Relaxed structures from a DFT study of interstitial H in amorphous In-Zn oxide (In:Zn = 1:1)

They can include metastable forms and reference structures, such as a clean host or a free molecule. Learned potentials proposed many of the starting structures, and made any amorphous part.

A periodic cell (HIn36O90Zn36, charge +1), relaxed in r2SCAN:
163
Lattice="12.7562 0 0 0 12.7562 0 0 0 12.7562" pbc="T T T"
In 8.714 1.873 0.18
O 0.438 7.089 0.212
In 8.281 5.857 0.333
In 4.737 7.626 0.263
O 11.033 12.224 0.39
O 6.665 1.816 0.62
O 2.026 3.813 0.583
O 3.931 11.102 0.673
O 6.92 7.374 0.816
O 3.445 1.044 0.873
In 5.44 12.731 0.912
Zn 4.026 4.373 0.961
O 10.272 6.144 1.108
In 11.153 10.249 1.07
In 2.048 12.194 1.1
O 10.507 2.174 1.219
In 10.952 4.176 1.178
O 3.574 6.162 1.23
O 9.202 9.468 1.207
O 0.66 10.419 1.183
O 6.621 10.941 1.184
H 9.706 12.631 1.232
Zn 11.87 0.749 1.517
O 8.907 0.213 1.75
O 0.839 1.335 1.986
O 7.405 4.848 1.953
Zn 6.579 3.136 2.057
Zn 5.046 10.198 2.203
O 4.911 8.278 2.286
O 12.633 4.691 2.434
In 0.113 6.801 2.363
O 11.75 8.54 2.418
O 4.698 3.367 2.49
In 8.255 11.037 2.507
In 1.536 3.405 2.558
Zn 3.82 1.659 2.721
In 6.772 7.33 3.01
O 1.761 7.938 2.956
O 5.027 0.22 3.054
In 3.528 6.947 3.214
In 0.928 9.792 3.159
O 10.329 10.684 3.161
O 10.229 3.738 3.322
In 9.8 8.606 3.319
O 1.978 11.706 3.313
In 9.716 1.61 3.368
Zn 8.629 4.843 3.42
O 7.609 2.192 3.51
O 8.805 6.79 3.501
O 7.655 9.237 3.475
O 11.448 0.393 3.569
O 2.434 2.029 4.022
O 2.492 4.872 3.997
O 5.302 6.021 3.972
Zn 6.576 0.526 4.081
In 0.728 0.719 4.099
O 4.9 10.359 4.106
Zn 4.528 4.253 4.187
Zn 3.74 11.801 4.36
O 7.789 11.848 4.438
In 11.756 4.505 4.511
O 12.64 6.417 4.564
Zn 11.23 11.413 4.687
O 12.663 9.739 4.946
O 0.09 2.741 5.05
In 6.62 9.92 5.221
O 8.296 4.813 5.339
Zn 1.72 6.376 5.481
Zn 8.851 6.748 5.516
O 10.081 8.344 5.508
O 9.514 1.586 5.554
In 7.717 2.863 5.558
O 3.33 7.458 5.555
O 6.83 7.75 5.552
Zn 11.977 7.964 5.642
In 2.231 3.323 5.768
O 4.409 3.3 5.842
Zn 5.134 6.649 5.822
O 0.472 12.378 5.909
O 6.693 1.054 6.031
O 3.662 12.667 6.107
Zn 4.781 1.492 6.328
Zn 11.262 2.254 6.266
Zn 1.039 10.424 6.294
In 8.557 12.486 6.386
O 10.996 4.254 6.504
O 10.471 11.455 6.481
O 8.016 10.447 6.827
O 1.618 5.009 6.855
Zn 1.958 0.281 6.988
Zn 3.779 8.721 7.029
Zn 9.769 9.595 7.015
O 5.34 9.969 6.977
O 12.604 7.124 7.283
Zn 7.249 7.178 7.339
O 2.641 10.315 7.292
Zn 12.414 5.215 7.427
Zn 9.243 4.455 7.492
O 2.069 2.169 7.551
O 7.464 3.357 7.568
O 9.031 6.382 7.577
O 5.578 6.233 7.662
O 11.472 1.335 7.92
O 12.737 10.053 8.003
In 4.385 11.584 7.989
In 11.899 11.977 7.956
O 4.923 0.958 8.301
Zn 6.873 10.001 8.291
Zn 6.822 1.606 8.421
O 8.308 0.339 8.492
In 5.978 4.442 8.574
Zn 2.063 4.738 8.738
O 1.053 12.635 8.747
In 12.116 8.195 8.946
O 10.174 8.994 8.918
Zn 3.583 2.157 8.961
O 0.156 4.065 8.979
O 3.933 4.079 9.023
O 3.99 8.222 8.953
O 7.389 8.296 8.95
Zn 1.713 10.22 9.033
In 0.487 1.969 9.089
O 9.684 3.549 9.319
In 9.994 1.309 9.507
O 5.925 11.118 9.492
In 9.088 7.129 9.573
In 5.77 7.424 9.834
O 7.275 5.666 9.923
O 3.211 11.224 9.882
O 10.983 12.016 9.904
O 6.527 2.83 10.002
O 11.146 6.483 10.079
O 1.028 8.685 10.166
O 2.295 1.876 10.431
In 11.365 4.179 10.38
In 2.768 7.485 10.41
Zn 8.099 3.927 10.488
Zn 10.267 10.285 10.495
In 7.434 12.185 10.491
Zn 2.097 12.671 10.479
O 2.047 5.535 10.591
O 11.754 1.919 10.669
Zn 3.891 4.676 10.893
O 8.671 0.998 11.114
O 4.593 6.445 11.215
O 8.489 10.541 11.156
In 4.565 10.639 11.366
Zn 11.966 0.018 11.487
Zn 5.755 2.042 11.577
O 5.804 8.943 11.588
O 5.63 12.751 11.562
O 8.98 7.401 11.672
O 11.535 9.243 11.908
O 1.042 12.309 11.999
O 4.435 3.353 12.107
O 3.048 8.801 12.056
O 12.013 4.744 12.204
In 11.13 7.087 12.17
Zn 2.713 2.273 12.291
O 8.917 3.959 12.268
In 0.968 9.096 12.322
Zn 1.149 5.272 12.357
In 7.749 9.133 12.515

A periodic cell (HIn36O90Zn36, charge +1), relaxed in HSE06:
163
Lattice="12.7562 0 0 0 12.7562 0 0 0 12.7562" pbc="T T T"
In 8.711 1.873 0.174
O 0.403 7.055 0.229
In 8.268 5.833 0.327
In 4.72 7.639 0.255
O 11.045 12.209 0.407
O 6.674 1.817 0.627
O 2.024 3.814 0.6
O 3.945 11.107 0.645
O 6.919 7.363 0.789
O 3.441 1.03 0.88
In 5.439 12.745 0.921
Zn 4.016 4.37 0.969
O 10.249 6.109 1.075
In 11.146 10.236 1.074
In 2.066 12.169 1.089
O 10.49 2.187 1.213
In 10.966 4.171 1.18
O 3.608 6.17 1.248
O 9.187 9.482 1.203
O 0.661 10.389 1.171
O 6.625 10.989 1.218
H 9.714 12.634 1.247
Zn 11.858 0.756 1.527
O 8.922 0.217 1.762
O 0.822 1.358 1.999
O 7.413 4.852 1.962
Zn 6.585 3.141 2.068
Zn 5.077 10.211 2.212
O 4.926 8.294 2.264
O 12.63 4.698 2.432
In 0.117 6.801 2.381
O 11.731 8.518 2.416
O 4.703 3.367 2.492
In 8.262 11.038 2.515
In 1.517 3.404 2.563
Zn 3.82 1.662 2.724
In 6.778 7.334 2.962
O 1.762 7.936 2.957
O 5.036 0.232 3.06
In 0.933 9.789 3.147
In 3.548 6.982 3.202
O 10.33 10.671 3.16
O 10.244 3.738 3.324
In 9.793 8.611 3.326
O 1.98 11.697 3.282
In 9.721 1.619 3.37
Zn 8.646 4.854 3.424
O 7.629 2.202 3.52
O 8.788 6.806 3.487
O 7.647 9.235 3.476
O 11.443 0.401 3.576
O 2.42 2.036 4.012
O 2.482 4.87 3.994
O 5.31 6.048 3.956
Zn 6.598 0.53 4.077
In 0.727 0.723 4.082
O 4.917 10.364 4.117
Zn 4.504 4.277 4.173
Zn 3.748 11.804 4.357
O 7.801 11.844 4.443
In 11.761 4.496 4.514
O 12.642 6.4 4.565
Zn 11.232 11.415 4.688
O 12.686 9.73 4.93
O 0.092 2.745 5.044
In 6.626 9.916 5.227
O 8.32 4.805 5.346
Zn 1.755 6.341 5.452
Zn 8.801 6.781 5.508
O 3.345 7.462 5.543
O 10.086 8.345 5.498
O 9.516 1.582 5.552
In 7.74 2.86 5.562
O 6.862 7.762 5.597
Zn 11.98 7.952 5.636
In 2.226 3.313 5.764
O 4.383 3.289 5.815
Zn 5.157 6.665 5.806
O 0.484 12.383 5.88
O 6.703 1.067 6.026
O 3.659 12.661 6.111
Zn 4.783 1.488 6.321
Zn 11.268 2.249 6.271
Zn 1.025 10.437 6.304
In 8.561 12.488 6.388
O 11.009 4.25 6.499
O 10.477 11.464 6.489
O 1.622 5 6.848
O 8.014 10.459 6.826
Zn 1.949 0.286 6.982
Zn 3.774 8.726 7.037
Zn 9.767 9.6 7.004
O 5.338 9.979 6.983
O 12.584 7.128 7.296
O 2.639 10.319 7.303
Zn 12.427 5.214 7.422
Zn 7.23 7.157 7.39
O 2.057 2.17 7.548
Zn 9.245 4.476 7.472
O 7.451 3.368 7.559
O 5.562 6.216 7.649
O 9.024 6.398 7.591
O 11.477 1.324 7.926
O 12.733 10.06 8.011
In 4.385 11.586 7.987
In 11.892 11.974 7.976
O 4.915 0.952 8.291
Zn 6.868 10 8.291
Zn 6.82 1.608 8.409
O 8.32 0.351 8.49
In 5.975 4.442 8.569
Zn 2.071 4.729 8.734
O 1.045 12.635 8.748
In 12.117 8.196 8.949
O 10.182 8.99 8.921
Zn 3.577 2.156 8.955
O 0.16 4.057 8.982
O 3.942 4.075 9.024
O 3.987 8.194 8.96
O 7.376 8.302 8.984
Zn 1.719 10.212 9.039
In 0.489 1.964 9.091
O 9.692 3.549 9.314
In 9.998 1.313 9.506
O 5.94 11.147 9.487
In 9.091 7.14 9.572
In 5.762 7.426 9.849
O 7.255 5.669 9.899
O 3.225 11.226 9.894
O 10.982 12.011 9.911
O 6.521 2.827 9.993
O 11.137 6.486 10.092
O 1.02 8.679 10.172
O 2.292 1.872 10.426
In 11.368 4.172 10.363
In 2.765 7.487 10.417
Zn 8.094 3.931 10.461
Zn 10.258 10.281 10.495
In 7.452 12.189 10.498
Zn 2.088 12.665 10.481
O 2.053 5.544 10.589
O 11.751 1.917 10.652
Zn 3.897 4.683 10.889
O 8.688 0.989 11.117
O 4.598 6.453 11.22
O 8.477 10.533 11.155
In 4.612 10.69 11.356
Zn 11.959 0.018 11.497
Zn 5.765 2.062 11.588
O 5.792 8.967 11.604
O 5.659 12.748 11.577
O 8.967 7.387 11.664
O 11.528 9.216 11.931
O 1.048 12.371 12.025
O 4.419 3.353 12.106
O 3.01 8.748 12.082
O 11.999 4.705 12.191
In 11.11 7.074 12.171
Zn 2.704 2.268 12.3
O 8.858 3.948 12.258
Zn 1.129 5.249 12.342
In 0.949 9.036 12.342
In 7.761 9.11 12.5

A periodic cell (HIn36O90Zn36, charge +1), relaxed in r2SCAN:
163
Lattice="12.7562 0 0 0 12.7562 0 0 0 12.7562" pbc="T T T"
O 0.473 7.15 0.147
In 8.965 0.926 0.32
In 8.378 5.978 0.266
In 4.723 7.635 0.297
O 10.882 12.35 0.316
O 2.103 3.809 0.545
O 6.843 1.635 0.567
O 3.919 11.121 0.707
O 6.926 7.391 0.84
O 3.451 1.054 0.891
Zn 4.085 4.375 0.929
In 5.46 12.723 0.926
In 10.842 4.191 1.068
O 10.395 6.263 1.138
In 11.105 10.35 1.053
In 2.026 12.237 1.108
O 10.392 2.174 1.249
O 9.199 9.499 1.233
O 0.588 10.507 1.186
O 6.648 10.915 1.196
O 3.605 6.145 1.273
Zn 11.756 0.76 1.605
O 7.677 4.682 1.734
Zn 6.755 3.033 1.889
O 0.79 1.307 1.965
O 8.62 0.311 2.249
Zn 5.027 10.217 2.213
In 0.07 6.804 2.278
O 4.874 8.295 2.306
O 4.86 3.318 2.361
O 12.63 4.683 2.377
O 11.768 8.582 2.409
In 1.51 3.365 2.477
In 8.264 11.066 2.605
Zn 3.89 1.681 2.729
O 1.742 7.953 2.865
In 6.735 7.414 3.02
O 5.086 0.232 3.086
In 0.895 9.791 3.131
In 9.799 8.58 3.247
O 10.345 10.68 3.167
O 10.243 3.818 3.315
In 3.473 6.957 3.253
O 1.966 11.71 3.316
In 9.633 1.78 3.375
Zn 8.583 4.842 3.416
O 8.742 6.796 3.469
O 7.665 9.259 3.512
O 11.434 0.43 3.63
O 7.535 2.42 3.667
O 2.543 4.765 3.922
Zn 6.714 0.619 4.027
O 2.46 2.008 4.006
Zn 4.503 4.27 3.969
O 5.3 6.041 3.969
In 0.733 0.712 4.093
O 4.856 10.329 4.114
Zn 3.747 11.814 4.329
In 11.802 4.565 4.444
O 12.678 6.469 4.535
O 7.667 11.797 4.573
Zn 11.253 11.349 4.694
O 0.132 2.807 5.041
O 12.675 9.762 4.953
In 6.586 9.939 5.243
O 8.24 4.855 5.346
H 10.466 0.715 5.35
In 6.945 3.255 5.531
Zn 8.772 6.801 5.495
O 10.051 8.358 5.48
O 9.791 1.39 5.554
O 4.74 3.251 5.639
O 3.298 7.463 5.574
O 6.799 7.766 5.574
Zn 11.927 7.989 5.574
In 2.233 3.398 5.679
Zn 1.583 6.61 5.766
Zn 5.117 6.629 5.829
O 0.467 12.4 5.925
O 6.746 1.139 6.071
O 3.62 12.642 6.103
Zn 4.778 1.394 6.289
Zn 1.059 10.459 6.294
Zn 11.433 2.456 6.393
O 11.002 4.365 6.447
O 10.443 11.493 6.472
In 8.445 12.464 6.451
O 1.64 5.021 6.869
O 8.007 10.415 6.886
Zn 1.938 0.366 6.982
Zn 9.764 9.608 7.01
O 5.32 9.979 6.987
Zn 3.798 8.71 7.065
O 12.706 7.168 7.215
O 2.638 10.289 7.31
Zn 9.17 4.45 7.371
Zn 7.222 7.186 7.373
O 2.122 2.257 7.486
Zn 12.399 5.247 7.472
O 7.372 3.454 7.552
O 9.007 6.394 7.59
O 5.569 6.216 7.655
O 11.501 1.379 7.928
In 11.9 12.016 7.939
O 12.739 10.093 8.002
In 4.346 11.581 8
O 4.921 0.959 8.279
Zn 6.824 1.678 8.343
Zn 6.833 9.977 8.309
O 8.279 0.364 8.506
In 6.002 4.513 8.729
O 1.053 12.722 8.735
Zn 2.054 4.726 8.753
Zn 3.604 2.173 8.943
In 12.121 8.223 8.907
O 10.179 9.018 8.905
O 0.096 4.111 9.019
O 3.946 4.086 9.037
O 4.004 8.217 8.986
O 7.384 8.301 8.985
Zn 1.71 10.21 9.042
In 0.483 2.036 9.134
O 9.674 3.514 9.203
In 9.99 1.335 9.501
O 5.879 11.102 9.486
In 9.091 7.137 9.587
In 5.781 7.468 9.923
O 3.182 11.235 9.886
O 10.974 12.048 9.879
O 6.602 2.835 10.016
O 7.271 5.712 10.03
O 11.167 6.541 10.055
O 1.019 8.689 10.156
O 2.31 1.901 10.417
In 2.757 7.498 10.439
In 7.377 12.217 10.417
Zn 8.174 3.877 10.539
In 11.23 4.215 10.458
Zn 10.235 10.318 10.478
Zn 2.083 12.698 10.464
O 2.072 5.536 10.582
O 11.734 1.933 10.687
Zn 3.892 4.675 10.916
O 8.627 1.031 11.097
O 8.489 10.66 11.216
O 4.574 6.458 11.257
In 4.533 10.663 11.389
Zn 11.984 0.053 11.464
Zn 5.921 2.043 11.625
O 5.79 8.97 11.623
O 5.594 12.717 11.558
O 9.019 7.567 11.665
O 9.366 4.395 11.948
O 11.537 9.34 11.907
O 1.033 12.271 11.976
O 4.53 3.34 12.081
In 11.17 7.16 12.14
O 3.038 8.849 12.06
O 12.102 4.725 12.219
Zn 2.811 2.272 12.264
Zn 1.176 5.271 12.344
In 0.957 9.187 12.312
In 7.718 9.232 12.559

A periodic cell (HIn36O90Zn36, charge +1), relaxed in HSE06:
163
Lattice="12.7562 0 0 0 12.7562 0 0 0 12.7562" pbc="T T T"
O 0.434 7.111 0.166
In 8.95 0.939 0.33
In 8.374 5.964 0.258
In 4.723 7.659 0.268
O 10.881 12.34 0.333
O 6.836 1.664 0.584
O 2.107 3.827 0.597
O 3.936 11.142 0.679
O 6.938 7.394 0.799
O 3.447 1.055 0.907
In 5.462 12.753 0.922
In 10.847 4.177 1.047
Zn 4.069 4.406 0.954
O 10.383 6.23 1.104
In 11.105 10.346 1.054
In 2.039 12.226 1.108
O 9.198 9.512 1.232
O 0.596 10.476 1.176
O 6.674 10.97 1.201
O 10.375 2.177 1.251
O 3.645 6.194 1.305
Zn 11.732 0.754 1.632
O 7.643 4.718 1.746
Zn 6.721 3.066 1.916
O 0.772 1.305 1.985
O 8.637 0.308 2.247
O 4.94 8.361 2.243
Zn 5.076 10.277 2.213
In 0.074 6.787 2.292
O 4.825 3.356 2.401
O 12.619 4.672 2.385
O 11.764 8.556 2.404
In 1.472 3.344 2.495
In 8.282 11.068 2.608
Zn 3.9 1.693 2.742
O 1.735 7.942 2.898
In 6.779 7.424 2.951
O 5.09 0.236 3.084
In 0.875 9.778 3.124
In 3.563 7.118 3.219
O 10.363 10.672 3.165
O 10.232 3.814 3.308
In 9.816 8.594 3.273
O 1.96 11.693 3.297
In 9.611 1.792 3.365
Zn 8.586 4.859 3.413
O 8.756 6.816 3.452
O 7.671 9.261 3.507
O 11.426 0.427 3.653
O 7.532 2.418 3.67
O 5.322 6.091 3.91
Zn 6.721 0.609 4.035
O 2.436 2.019 3.997
Zn 4.45 4.336 3.997
O 2.477 4.781 4.038
In 0.73 0.688 4.084
O 4.872 10.329 4.117
Zn 3.747 11.804 4.337
In 11.779 4.537 4.446
O 12.671 6.427 4.526
O 7.684 11.79 4.574
Zn 11.26 11.328 4.713
O 12.69 9.74 4.95
O 0.111 2.787 5.037
In 6.598 9.937 5.243
H 10.476 0.721 5.255
O 8.22 4.865 5.339
Zn 1.74 6.356 5.447
O 9.797 1.365 5.527
In 6.951 3.25 5.529
Zn 8.749 6.828 5.487
O 3.347 7.459 5.507
O 10.08 8.35 5.472
O 4.779 3.243 5.608
O 6.845 7.786 5.608
Zn 11.968 7.946 5.617
In 2.174 3.34 5.703
Zn 5.17 6.649 5.784
O 0.482 12.393 5.913
O 6.767 1.132 6.074
O 3.624 12.64 6.109
Zn 4.793 1.393 6.293
Zn 1.039 10.45 6.317
Zn 11.409 2.427 6.395
O 11 4.339 6.439
O 10.453 11.486 6.492
In 8.461 12.46 6.453
O 1.629 5.014 6.85
O 8.009 10.425 6.884
Zn 1.936 0.345 6.996
Zn 9.763 9.598 7.002
O 5.314 9.981 6.979
Zn 3.783 8.701 7.052
O 12.589 7.159 7.289
O 2.638 10.286 7.321
Zn 9.17 4.465 7.358
Zn 7.209 7.153 7.409
O 2.116 2.239 7.496
O 7.37 3.455 7.546
Zn 12.405 5.253 7.454
O 5.559 6.181 7.607
O 9.003 6.4 7.608
O 11.501 1.366 7.941
O 12.736 10.104 8.03
In 4.35 11.575 7.996
In 11.894 12.015 7.965
O 4.916 0.957 8.275
Zn 6.829 1.678 8.34
Zn 6.826 9.972 8.297
O 8.291 0.371 8.51
In 5.991 4.509 8.704
Zn 2.051 4.736 8.742
O 1.044 12.726 8.75
In 12.109 8.229 8.944
O 10.175 9.017 8.921
Zn 3.601 2.171 8.955
O 0.097 4.101 9.014
O 3.947 4.087 9.036
O 4.004 8.175 8.975
O 7.369 8.302 8.998
Zn 1.714 10.206 9.054
In 0.476 2.033 9.152
O 9.685 3.511 9.21
In 9.992 1.337 9.514
O 5.889 11.125 9.474
In 9.088 7.152 9.588
In 5.777 7.477 9.933
O 3.194 11.24 9.898
O 10.972 12.048 9.892
O 6.596 2.845 10.011
O 7.241 5.719 9.995
O 11.144 6.541 10.112
O 1.015 8.686 10.175
O 2.308 1.905 10.428
In 11.231 4.225 10.448
In 2.758 7.503 10.436
In 7.386 12.221 10.417
Zn 8.171 3.907 10.503
Zn 10.217 10.328 10.473
Zn 2.078 12.697 10.477
O 2.077 5.549 10.582
O 11.727 1.925 10.678
Zn 3.898 4.686 10.907
O 8.638 1.008 11.111
O 8.469 10.653 11.206
O 4.579 6.471 11.256
In 4.568 10.709 11.381
Zn 11.977 0.061 11.484
Zn 5.925 2.08 11.636
O 5.783 8.999 11.622
O 5.619 12.727 11.563
O 8.996 7.569 11.66
O 9.341 4.397 11.946
O 11.539 9.327 11.929
O 1.039 12.334 12.011
O 4.516 3.364 12.1
O 3.015 8.811 12.075
O 12.119 4.61 12.214
In 11.13 7.191 12.157
Zn 2.804 2.288 12.289
Zn 1.154 5.247 12.327
In 0.949 9.125 12.338
In 7.728 9.232 12.551

A periodic cell (HIn36O90Zn36, charge -1), relaxed in r2SCAN:
163
Lattice="12.7562 0 0 0 12.7562 0 0 0 12.7562" pbc="T T T"
O 0.439 7.227 0.125
In 8.988 0.91 0.315
In 8.358 5.963 0.27
In 4.691 7.684 0.292
O 10.887 12.348 0.291
H 0.638 0.505 0.431
O 6.813 1.638 0.578
O 2.142 3.916 0.596
O 3.886 11.116 0.676
O 6.898 7.392 0.834
O 3.377 1.045 0.927
In 5.411 12.744 0.926
Zn 4.124 4.409 0.991
In 2.003 12.13 1.012
In 10.907 4.183 1.149
O 10.354 6.24 1.105
In 11.069 10.39 1.115
O 10.384 2.173 1.231
O 9.16 9.516 1.249
O 0.542 10.483 1.232
O 6.588 10.925 1.208
O 3.605 6.186 1.287
Zn 11.934 0.904 1.416
O 7.579 4.711 1.739
Zn 6.709 3.024 1.921
O 8.636 0.266 2.212
Zn 5 10.244 2.249
O 0.513 1.95 2.301
In 0.079 6.913 2.284
O 4.872 8.325 2.313
O 12.606 4.856 2.428
O 11.709 8.614 2.429
O 4.816 3.353 2.472
In 1.582 3.654 2.593
In 8.215 11.059 2.607
Zn 3.786 1.708 2.744
O 1.748 8.011 2.944
In 6.733 7.393 3.006
O 5.034 0.27 3.07
In 0.901 9.866 3.175
O 10.282 10.683 3.224
O 10.249 3.79 3.326
In 3.493 6.979 3.266
In 9.773 8.607 3.311
O 1.937 11.817 3.269
In 9.732 1.659 3.377
Zn 8.581 4.839 3.363
O 8.745 6.805 3.446
O 7.61 9.257 3.524
O 11.457 0.378 3.554
O 7.567 2.351 3.591
Zn 6.651 0.624 4.021
O 2.555 4.938 4.032
O 5.313 6.049 3.965
In 0.679 0.899 4.12
O 2.498 2.065 4.131
O 4.798 10.389 4.142
Zn 4.616 4.235 4.168
Zn 3.695 11.903 4.328
In 11.778 4.563 4.499
O 12.673 6.475 4.589
O 7.623 11.811 4.563
Zn 11.233 11.486 4.682
O 12.643 9.774 4.963
O 0.104 2.841 5.198
O 8.236 4.886 5.28
In 6.549 9.955 5.251
Zn 8.798 6.756 5.498
O 10.045 8.323 5.51
O 9.502 1.621 5.571
In 7.716 2.935 5.597
Zn 1.665 6.447 5.586
O 3.324 7.452 5.586
O 6.81 7.773 5.599
Zn 11.953 7.992 5.635
In 2.269 3.381 5.822
Zn 5.139 6.631 5.834
O 4.449 3.369 5.876
O 0.464 12.436 5.9
O 6.692 1.123 6.077
O 3.642 12.708 6.129
Zn 4.776 1.532 6.33
Zn 11.224 2.335 6.31
Zn 1.028 10.485 6.288
In 8.515 12.501 6.4
O 10.951 4.33 6.499
O 10.435 11.474 6.465
O 1.613 5.04 6.929
O 7.995 10.447 6.869
Zn 1.928 0.376 6.982
Zn 9.741 9.608 7.002
O 5.3 9.962 6.996
Zn 3.75 8.71 7.072
O 12.575 7.124 7.282
O 2.612 10.304 7.286
Zn 7.235 7.173 7.375
Zn 12.383 5.204 7.487
O 2.067 2.24 7.635
O 7.46 3.434 7.594
Zn 9.258 4.472 7.575
O 9.008 6.388 7.632
O 5.562 6.222 7.678
O 11.452 1.363 7.928
In 11.875 12.01 7.922
O 12.699 10.08 7.984
In 4.351 11.607 7.961
O 4.913 0.988 8.316
Zn 6.838 9.979 8.296
Zn 6.812 1.654 8.37
O 8.28 0.364 8.495
In 5.965 4.46 8.648
O 1.021 12.687 8.714
Zn 2.024 4.72 8.806
In 12.065 8.215 8.923
O 10.124 9.004 8.916
O 3.965 8.188 8.982
O 7.353 8.296 8.989
Zn 1.67 10.236 9.034
In 0.435 2.008 9.142
Zn 3.566 2.131 9.052
O 0.067 4.098 9.081
O 3.922 4.055 9.103
O 9.698 3.484 9.293
In 9.999 1.291 9.538
O 5.891 11.12 9.459
In 9.052 7.135 9.625
O 3.221 11.235 9.809
O 10.904 11.99 9.838
In 5.743 7.423 9.884
O 6.565 2.836 10.018
O 7.236 5.681 9.994
O 11.119 6.533 10.143
O 0.995 8.656 10.099
In 7.356 12.231 10.414
O 2.271 1.778 10.533
In 11.223 4.233 10.539
In 2.723 7.498 10.459
Zn 10.174 10.29 10.496
Zn 2.028 12.616 10.453
Zn 8.134 3.869 10.555
O 2.063 5.531 10.621
O 11.766 1.783 10.723
Zn 3.893 4.678 10.968
O 8.59 1.046 11.102
O 8.441 10.676 11.241
O 4.56 6.465 11.276
In 4.519 10.656 11.345
Zn 12.019 12.585 11.419
Zn 5.899 2.05 11.639
O 5.774 8.974 11.604
O 0.959 11.499 11.575
O 5.563 12.715 11.558
O 8.959 7.588 11.683
O 9.338 4.397 11.946
O 11.442 9.379 11.915
O 3.016 8.874 12.036
O 4.516 3.337 12.141
In 11.123 7.253 12.188
In 0.904 9.38 12.167
O 12.165 4.581 12.286
Zn 2.743 2.323 12.354
Zn 1.159 5.344 12.392
In 7.682 9.234 12.572

A periodic cell (HIn36O90Zn36, charge -1), relaxed in HSE06:
163
Lattice="12.7562 0 0 0 12.7562 0 0 0 12.7562" pbc="T T T"
O 0.407 7.166 0.139
In 8.985 0.962 0.318
In 8.368 5.998 0.299
In 4.648 7.715 0.291
O 10.962 12.34 0.273
O 6.864 1.684 0.609
O 2.128 3.856 0.628
O 3.951 11.167 0.74
O 6.905 7.416 0.85
In 5.495 0.018 0.973
O 3.58 1.14 1.004
Zn 4.095 4.395 1.009
In 10.863 4.179 1.091
O 10.39 6.235 1.111
In 11.08 10.379 1.098
O 10.405 2.175 1.244
O 0.58 10.601 1.181
In 2.151 12.297 1.246
O 3.62 6.191 1.278
O 9.17 9.527 1.282
O 6.645 10.961 1.257
Zn 11.826 0.807 1.514
O 7.642 4.733 1.754
Zn 6.741 3.074 1.95
O 0.803 1.404 2.019
O 8.716 0.259 2.198
In 0.068 6.835 2.264
O 4.862 8.349 2.294
Zn 5.036 10.268 2.264
O 12.616 4.721 2.404
O 11.743 8.597 2.403
In 1.509 3.449 2.548
O 4.875 3.435 2.511
In 8.259 11.074 2.646
Zn 3.944 1.771 2.833
O 1.725 7.967 2.907
In 6.727 7.453 2.998
O 5.066 0.251 3.143
In 0.876 9.816 3.099
In 3.487 6.993 3.227
O 10.349 10.692 3.21
O 10.238 3.791 3.312
In 9.801 8.623 3.31
O 1.989 11.742 3.336
In 9.694 1.688 3.405
Zn 8.609 4.886 3.396
O 8.727 6.848 3.452
O 11.457 0.452 3.58
O 7.572 2.348 3.615
O 7.635 9.28 3.559
O 2.429 2.101 4.01
O 2.516 4.923 4.011
O 5.299 6.129 3.978
Zn 6.672 0.62 4.085
In 0.721 0.785 4.1
Zn 4.562 4.324 4.186
O 4.864 10.365 4.164
Zn 3.753 11.848 4.416
In 11.763 4.547 4.476
O 12.642 6.444 4.523
O 7.676 11.82 4.59
Zn 11.259 11.491 4.7
O 12.72 9.748 4.936
O 0.095 2.798 5.056
O 8.285 4.888 5.317
In 6.574 9.968 5.298
Zn 1.7 6.382 5.499
Zn 8.75 6.821 5.505
O 10.062 8.35 5.493
O 9.48 1.631 5.579
In 7.71 2.946 5.612
O 3.286 7.511 5.606
Zn 11.971 7.983 5.598
O 6.831 7.81 5.66
O 4.376 3.307 5.809
In 2.231 3.361 5.783
Zn 5.104 6.739 5.844
O 0.447 12.411 5.877
O 6.686 1.14 6.088
O 3.603 12.698 6.165
Zn 11.24 2.306 6.266
Zn 4.761 1.507 6.358
Zn 1.015 10.446 6.351
In 8.508 12.516 6.437
O 10.981 4.295 6.469
O 10.413 11.498 6.451
O 1.598 5.02 6.894
O 7.983 10.467 6.911
Zn 1.887 0.351 7.014
Zn 9.738 9.622 7.004
O 5.245 10.027 7.015
Zn 3.678 8.772 7.147
O 12.525 7.108 7.256
Zn 7.199 7.136 7.437
Zn 9.26 4.499 7.524
Zn 12.394 5.191 7.464
O 2.537 10.353 7.48
O 2.023 2.241 7.595
O 7.429 3.453 7.593
O 5.536 6.195 7.647
O 8.997 6.407 7.648
O 11.438 1.375 7.907
In 11.83 12.025 7.927
O 12.598 10.081 7.955
In 4.286 11.62 8.075
O 4.886 0.998 8.332
Zn 6.778 9.982 8.303
Zn 6.778 1.682 8.396
O 8.242 0.401 8.504
In 5.955 4.481 8.66
O 0.981 12.7 8.727
Zn 2.025 4.714 8.792
In 12.064 8.199 8.891
O 10.119 8.963 8.921
Zn 3.52 2.14 9.04
O 3.99 8.166 9.012
O 7.329 8.312 9.018
In 0.42 2.003 9.148
O 0.063 4.094 9.075
O 3.924 4.061 9.091
Zn 1.446 10.44 9.224
O 9.697 3.518 9.286
In 9.967 1.328 9.507
O 5.886 11.141 9.5
In 9.036 7.149 9.635
O 10.716 11.979 9.733
In 5.742 7.466 9.948
O 6.572 2.871 10.04
O 7.217 5.712 9.983
O 3.214 11.373 9.962
O 0.947 8.566 10.096
O 11.086 6.518 10.16
In 7.386 12.223 10.428
O 2.243 1.838 10.511
Zn 8.138 3.926 10.543
In 11.217 4.284 10.501
In 2.706 7.523 10.458
Zn 10.135 10.248 10.47
O 2.074 5.543 10.616
O 11.74 1.708 10.68
Zn 1.925 12.648 10.672
Zn 3.894 4.702 10.953
O 0.614 11.201 11.014
O 8.612 1.033 11.114
O 4.555 6.494 11.295
O 8.431 10.66 11.269
Zn 11.891 12.495 11.278
In 4.542 10.734 11.404
O 5.646 12.737 11.611
Zn 5.914 2.075 11.667
O 8.945 7.587 11.697
O 5.75 9.02 11.663
O 9.328 4.428 11.967
O 11.398 9.343 11.957
O 4.517 3.369 12.136
O 2.963 8.882 12.054
In 0.865 9.4 12.138
In 11.118 7.252 12.185
O 12.165 4.483 12.257
H 1.507 0.22 12.433
Zn 2.796 2.279 12.354
Zn 1.143 5.29 12.365
In 7.681 9.249 12.612
